Relaxed surfaces of Fe2CoAu (P4/nmm)

Miller indices refer to the conventional cell with roughly a = 2.9 Å, c = 12.6 Å. A slab's termination, or an adsorbate's site, needn't be the most stable one. Unless it was free, the lattice is the bulk crystal's, which may come from another functional.

A (001) slab (2 Au, 2 Co and 4 Fe atoms, net moment 15.7 μB), relaxed in r2SCAN:
8
Lattice="2.847 0 0 0 2.847 0 0 0 25.0275" pbc="T T F"
Au 2.135 2.135 7.123
Fe 0.712 0.712 8.946
Co 2.135 2.135 10.37
Fe 0.712 0.712 11.773
Fe 2.135 2.135 13.254
Co 0.712 0.712 14.657
Fe 2.135 2.135 16.081
Au 0.712 0.712 17.904

A (001) slab with F added as an adsorbate (10 Au, 10 Co, 1 F and 20 Fe atoms, net moment 78.9 μB), relaxed in r2SCAN with the first 20 atoms held:
41
Lattice="2.847 5.6939 0 -5.6939 2.847 0 0 0 25.0275" pbc="T T F"
Au -3.559 2.135 5.873
Au -0.712 2.135 5.873
Au -3.559 4.982 5.873
Au -0.712 4.982 5.873
Au 2.135 4.982 5.873
Fe -4.982 3.559 7.696
Fe -2.135 3.559 7.696
Fe 0.712 3.559 7.696
Fe -2.135 6.406 7.696
Fe 0.712 6.406 7.696
Co -3.559 2.135 9.12
Co -0.712 2.135 9.12
Co -3.559 4.982 9.12
Co -0.712 4.982 9.12
Co 2.135 4.982 9.12
Fe -4.982 3.559 10.523
Fe -2.135 3.559 10.523
Fe 0.712 3.559 10.523
Fe -2.135 6.406 10.523
Fe 0.712 6.406 10.523
Fe -3.549 2.138 12.009
Fe -0.717 2.146 12.004
Fe -3.553 4.972 12.004
Fe -0.722 4.98 12.009
Fe 2.135 4.982 12.012
Co -4.975 3.565 13.385
Co -2.135 3.559 13.449
Co 0.705 3.552 13.385
Co -2.133 6.396 13.388
Co 0.709 6.415 13.388
Fe -0.688 2.033 14.815
Fe -3.693 2.132 14.834
Fe -0.578 4.985 14.834
Fe -3.582 5.084 14.815
Fe 2.135 4.982 14.929
Au -2.135 3.559 16.503
Au -4.982 3.468 16.741
Au 0.712 3.649 16.741
Au -2.119 6.336 16.712
Au 0.695 6.475 16.712
F 0.712 2.135 18.371

A (001) slab with F added as an adsorbate (10 Au, 10 Co, 1 F and 20 Fe atoms, net moment 79.1 μB), relaxed in r2SCAN with the first 20 atoms held:
41
Lattice="2.847 5.6939 0 -5.6939 2.847 0 0 0 25.0275" pbc="T T F"
Au -3.559 2.135 5.873
Au -0.712 2.135 5.873
Au -3.559 4.982 5.873
Au -0.712 4.982 5.873
Au 2.135 4.982 5.873
Fe -4.982 3.559 7.696
Fe -2.135 3.559 7.696
Fe 0.712 3.559 7.696
Fe -2.135 6.406 7.696
Fe 0.712 6.406 7.696
Co -3.559 2.135 9.12
Co -0.712 2.135 9.12
Co -3.559 4.982 9.12
Co -0.712 4.982 9.12
Co 2.135 4.982 9.12
Fe -4.982 3.559 10.523
Fe -2.135 3.559 10.523
Fe 0.712 3.559 10.523
Fe -2.135 6.406 10.523
Fe 0.712 6.406 10.523
Fe -3.561 2.136 12.002
Fe -0.712 2.133 12.002
Fe -3.558 4.984 12.002
Fe -0.71 4.982 12.002
Fe 2.135 4.982 11.993
Co -4.981 3.554 13.401
Co -2.135 3.559 13.403
Co 0.711 3.564 13.401
Co -2.14 6.405 13.401
Co 0.717 6.407 13.401
Fe -3.511 2.098 14.841
Fe -0.675 2.183 14.841
Fe -3.596 4.935 14.841
Fe -0.759 5.019 14.841
Fe 2.135 4.982 14.778
Au -4.94 3.558 16.646
Au 0.669 3.56 16.646
Au -2.136 6.363 16.646
Au 0.713 6.448 16.646
Au -2.135 3.559 16.715
F 2.135 4.982 18.104

A (001) slab (10 Au, 10 Co and 20 Fe atoms, net moment 78.9 μB), relaxed in r2SCAN with the first 20 atoms held:
40
Lattice="2.847 5.6939 0 -5.6939 2.847 0 0 0 25.0275" pbc="T T F"
Au -3.559 2.135 5.873
Au -0.712 2.135 5.873
Au -3.559 4.982 5.873
Au -0.712 4.982 5.873
Au 2.135 4.982 5.873
Fe -4.982 3.559 7.696
Fe -2.135 3.559 7.696
Fe 0.712 3.559 7.696
Fe -2.135 6.406 7.696
Fe 0.712 6.406 7.696
Co -3.559 2.135 9.12
Co -0.712 2.135 9.12
Co -3.559 4.982 9.12
Co -0.712 4.982 9.12
Co 2.135 4.982 9.12
Fe -4.982 3.559 10.523
Fe -2.135 3.559 10.523
Fe 0.712 3.559 10.523
Fe -2.135 6.406 10.523
Fe 0.712 6.406 10.523
Fe -3.551 2.138 12.003
Fe -0.715 2.142 12.003
Fe -3.556 4.975 12.003
Fe -0.719 4.979 12.003
Fe 2.135 4.982 12.014
Co -4.974 3.566 13.388
Co -2.135 3.559 13.436
Co 0.703 3.552 13.388
Co -2.128 6.397 13.388
Co 0.705 6.414 13.388
Fe -0.702 2.044 14.824
Fe -3.651 2.127 14.824
Fe -0.619 4.991 14.824
Fe -3.568 5.074 14.824
Fe 2.135 4.982 14.912
Au -2.135 3.559 16.557
Au -4.969 3.565 16.708
Au 0.699 3.552 16.708
Au -2.129 6.392 16.707
Au 0.706 6.419 16.707
